Relaxed surfaces of Ti2BN (Cmcm)

Miller indices refer to the conventional cell with roughly a = 3.1 Å, b = 17.3 Å, c = 3.0 Å. A slab's termination, or an adsorbate's site, needn't be the most stable one. Unless it was free, the lattice is the bulk crystal's, which may come from another functional.

A (010) slab (4 B, 4 N and 8 Ti atoms), relaxed in r2SCAN:
16
Lattice="3.0095 0 0 0 3.1368 0 0 0 29.8248" pbc="T T F"
N 0.752 1.568 7.373
Ti 2.257 0 7.587
Ti 0.752 1.568 9.442
B 2.257 0 10.138
B 0.752 0 11.141
Ti 2.257 1.568 11.872
Ti 0.752 0 13.919
N 2.257 1.568 13.875
Ti 2.257 1.568 15.906
N 0.752 0 15.95
Ti 0.752 0 17.952
B 2.257 1.568 18.684
B 0.752 1.568 19.687
Ti 2.257 0 20.383
Ti 0.752 1.568 22.238
N 2.257 0 22.452

A (241) slab (16 B, 16 N and 32 Ti atoms), relaxed in r2SCAN:
64
Lattice="6.7873 0 0 1.944 8.9914 0 0 0 25.2309" pbc="T T F"
Ti 6.913 8.81 7.405
Ti 3.077 1.979 7.663
B 2.084 7.947 7.879
N 5.016 1.686 8.048
N 3.084 3.836 8.094
B 7.618 6.86 8.186
Ti 2.767 5.758 8.515
Ti 4.142 8.326 8.591
Ti 6.911 1.456 8.859
Ti 4.945 3.579 8.867
B 6.165 7.323 8.899
N 2.224 1.256 9.318
N 6.968 3.412 9.369
B 4.856 6.245 9.378
Ti 6.975 5.345 9.825
Ti 4.28 1.088 10.047
Ti 2.19 3.251 9.956
Ti 8.281 7.917 10.061
B 3.553 6.948 10.376
N 6.36 0.833 10.709
N 4.305 3.007 10.707
B 2.225 5.814 10.765
Ti 1.657 0.677 11.274
Ti 4.296 4.944 11.256
Ti 5.62 7.443 11.276
Ti 6.377 2.787 11.362
B 7.671 6.505 11.732
N 3.676 0.364 11.949
N 1.633 2.584 11.971
B 6.348 5.384 12.126
Ti 5.74 0.23 12.625
Ti 3.683 2.307 12.606
Ti 1.637 4.487 12.585
Ti 2.943 7.041 12.646
B 5.019 6.144 13.105
N 5.747 2.173 13.282
N 2.946 8.945 13.26
B 3.696 5.023 13.499
Ti 4.99 8.741 13.869
Ti 0.979 1.86 13.957
Ti 5.747 4.085 13.955
Ti 7.071 6.584 13.975
N 3.063 1.704 14.522
B 2.355 5.714 14.466
N 7.062 8.522 14.524
B 1.027 4.581 14.855
Ti 5.143 1.449 15.184
Ti 3.086 3.611 15.17
Ti 2.389 8.278 15.275
Ti 4.392 6.183 15.406
N 0.412 1.281 15.913
B 6.511 5.283 15.853
N 4.399 8.116 15.862
B 5.202 4.206 16.332
Ti 2.513 1.081 16.372
Ti 6.422 7.949 16.364
Ti 7.225 3.203 16.64
Ti 1.813 5.77 16.716
B 3.749 4.668 17.044
N 8.283 7.692 17.137
N 4.407 0.851 17.183
B 2.496 3.581 17.352
Ti 6.346 0.558 17.568
Ti 4.454 2.718 17.826

A (1 13 0) slab (18 B, 18 N and 36 Ti atoms), relaxed in r2SCAN:
72
Lattice="3.0095 0 0 0 22.1095 0 0 0 25.6201" pbc="T T F"
Ti 2.257 7.063 7.291
B 0.752 5.384 7.436
Ti 2.257 18.1 7.664
B 2.257 4.91 7.919
N 2.257 14.399 8.08
N 0.752 19.354 8.103
Ti 2.257 9.976 8.45
Ti 0.752 15.476 8.475
Ti 0.752 3.395 8.64
B 0.752 8.241 8.571
Ti 2.257 20.62 8.922
N 2.257 17.052 9.254
B 2.257 7.892 9.427
N 0.752 22.002 9.39
Ti 2.257 13.089 9.504
Ti 0.752 6.147 9.626
B 0.752 11.252 9.655
Ti 2.257 1.16 10.016
Ti 0.752 18.35 10.081
N 0.752 2.655 10.5
B 2.257 10.921 10.522
Ti 0.752 9.148 10.686
N 2.257 19.789 10.668
B 0.752 14.271 10.882
Ti 2.257 16.07 11.014
Ti 2.257 4.036 11.161
Ti 0.752 21.171 11.39
N 0.752 5.51 11.563
B 2.257 13.852 11.74
Ti 0.752 12.101 11.813
N 2.257 0.481 11.91
Ti 2.257 6.937 12.114
B 0.752 17.176 12.363
Ti 0.752 1.896 12.457
Ti 2.257 18.921 12.487
N 0.752 8.421 12.575
N 2.257 3.355 13.045
Ti 0.752 14.964 13.133
Ti 2.257 9.88 13.163
B 2.257 16.71 13.257
Ti 0.752 4.839 13.506
N 0.752 11.295 13.71
Ti 2.257 21.784 13.807
B 0.752 20.033 13.88
N 2.257 6.266 14.057
Ti 2.257 12.714 14.23
Ti 0.752 7.74 14.459
Ti 0.752 17.816 14.606
B 2.257 19.614 14.738
Ti 2.257 2.628 14.935
N 0.752 14.097 14.952
B 0.752 0.855 15.098
N 2.257 9.121 15.121
Ti 2.257 15.535 15.539
Ti 0.752 10.616 15.604
B 2.257 0.524 15.965
Ti 2.257 5.629 15.994
Ti 0.752 20.796 16.116
B 0.752 3.884 16.193
N 2.257 11.883 16.23
N 0.752 16.834 16.366
Ti 0.752 13.265 16.698
B 2.257 3.535 17.05
Ti 2.257 8.381 16.98
Ti 2.257 18.409 17.146
Ti 0.752 1.8 17.171
N 2.257 14.532 17.517
N 0.752 19.487 17.54
B 0.752 6.866 17.701
Ti 0.752 15.785 17.956
B 2.257 6.392 18.184
Ti 0.752 4.713 18.329

A (371) slab (24 B, 24 N and 48 Ti atoms), relaxed in r2SCAN:
96
Lattice="9.5579 0 0 -4.387 9.2226 0 0 0 26.4288" pbc="T T F"
Ti -0.162 8.449 7.567
Ti 2.434 1.479 7.708
B 0.38 6.39 8.229
B 1.689 7.443 8.194
N 4.299 1.049 8.338
N 2.493 3.294 8.277
Ti -2.956 8.083 8.392
Ti -0.443 1.086 8.553
B -1.183 6.788 8.632
Ti 2.2 5.191 8.763
B -2.537 5.967 9.107
N -0.495 2.865 9.207
Ti 3.623 7.665 9.241
N 1.384 0.7 9.256
Ti 4.213 2.88 9.267
Ti 6.045 0.654 9.363
Ti -0.617 4.788 9.624
B 5.559 6.521 9.682
B 4.152 5.504 9.943
N 6.123 2.563 10.033
Ti 1.373 2.654 10.007
N 8.056 0.313 10.064
Ti 3.271 0.395 10.192
Ti 0.799 7.305 10.272
Ti 6.151 4.457 10.61
B 2.748 6.214 10.794
Ti 8.013 2.238 10.863
B 1.331 5.111 10.902
Ti 0.453 0.025 11.036
N 3.31 2.244 10.976
Ti -2.011 6.945 11.11
N 0.829 9.168 11.07
Ti 3.286 4.137 11.641
B -0.101 5.812 11.703
N 0.455 1.874 11.842
B -1.503 4.748 11.829
Ti 5.237 1.85 11.878
N -2.004 8.791 11.937
Ti 2.807 8.859 11.9
Ti 4.714 6.544 11.983
Ti 0.449 3.735 12.572
B 6.639 5.487 12.643
Ti 2.408 1.47 12.726
N 7.164 1.505 12.725
B 5.219 4.401 12.793
N 4.708 8.411 12.776
Ti -0.056 8.486 12.838
Ti 1.839 6.188 12.953
Ti 7.181 3.373 13.475
Ti -0.482 1.074 13.591
B 3.8 5.159 13.635
N 4.311 1.149 13.653
Ti -2.946 8.091 13.702
N 1.855 8.055 13.704
B 2.381 4.073 13.786
Ti -0.987 5.825 13.857
Ti 4.306 3.017 14.445
Ti 6.213 0.701 14.529
N 1.466 0.77 14.491
B 0.964 4.813 14.6
N -0.993 7.686 14.587
Ti 3.782 7.71 14.551
B -0.437 3.748 14.725
Ti 5.733 5.424 14.788
Ti 1.473 2.615 15.319
Ti 3.396 0.312 15.393
N 8.191 0.392 15.359
B -1.87 4.449 15.527
N 5.71 7.316 15.452
B 6.271 3.346 15.635
Ti 1.006 7.322 15.566
Ti 2.869 5.103 15.819
Ti 8.221 2.255 16.156
Ti -3.809 9.165 16.237
N 5.351 0.024 16.364
Ti -1.912 6.906 16.422
N 2.897 6.997 16.396
B 4.868 4.056 16.485
B 3.46 3.039 16.747
Ti 0.079 4.772 16.805
Ti 2.975 8.906 17.065
Ti 5.397 1.895 17.188
N -0.043 6.695 17.222
Ti 4.807 6.68 17.162
N -1.923 8.86 17.173
B 1.999 3.593 17.322
Ti 6.819 4.369 17.666
B 0.645 2.772 17.796
Ti -0.096 8.474 17.876
Ti 2.418 1.477 18.036
N 4.72 8.511 18.091
B 7.33 2.117 18.235
B -0.919 3.17 18.2
N 6.527 6.266 18.152
Ti -2.973 8.081 18.721
Ti -0.376 1.111 18.861
